Relaxed point defects in Si9Zn7Sb16 (P-4)

Each is one defect in a periodic cell, named by the atoms that it adds and removes. Nearby atoms may have rearranged, and its site needn't be the most stable one. Unless it was free, the lattice is the bulk crystal's, which may come from another functional.

One interstitial H atom (HSb16Si9Zn7), relaxed in r2SCAN with the lattice free:
33
Lattice="8.6255 0.0089 -0.0173 0.0089 8.6079 -0.0207 -0.0242 -0.0287 11.9348" pbc="T T T"
Si 8.55 7.997 0.414
H 8.525 6.762 1.311
Sb 6.467 4.306 1.431
Sb 2.105 4.355 1.443
Sb 2.236 0.012 1.52
Sb 6.217 8.608 1.543
Si 6.423 2.195 2.943
Zn 2.102 2.227 2.971
Zn 6.412 6.406 3.014
Si 2.154 6.455 2.978
Sb 8.555 2.144 4.439
Sb 4.291 2.171 4.443
Sb 4.255 6.401 4.502
Sb -0.003 6.485 4.451
Zn 4.279 0.007 5.939
Si 8.581 0.013 5.939
Zn 8.578 4.323 5.932
Si 4.275 4.273 5.995
Sb 6.449 0.019 7.433
Sb 2.099 0.064 7.425
Sb 2.114 4.269 7.452
Sb 6.437 4.303 7.47
Zn 2.161 6.496 8.856
Si 6.411 6.484 8.891
Zn 6.541 2.14 9.008
Si 2.053 2.156 8.968
Sb 8.59 6.307 10.322
Sb 4.253 2.154 10.356
Sb 4.29 6.458 10.396
Sb 0.03 1.945 10.592
Si 4.225 0.025 11.825
Si 8.576 4.201 11.865
Zn 4.258 4.28 11.901
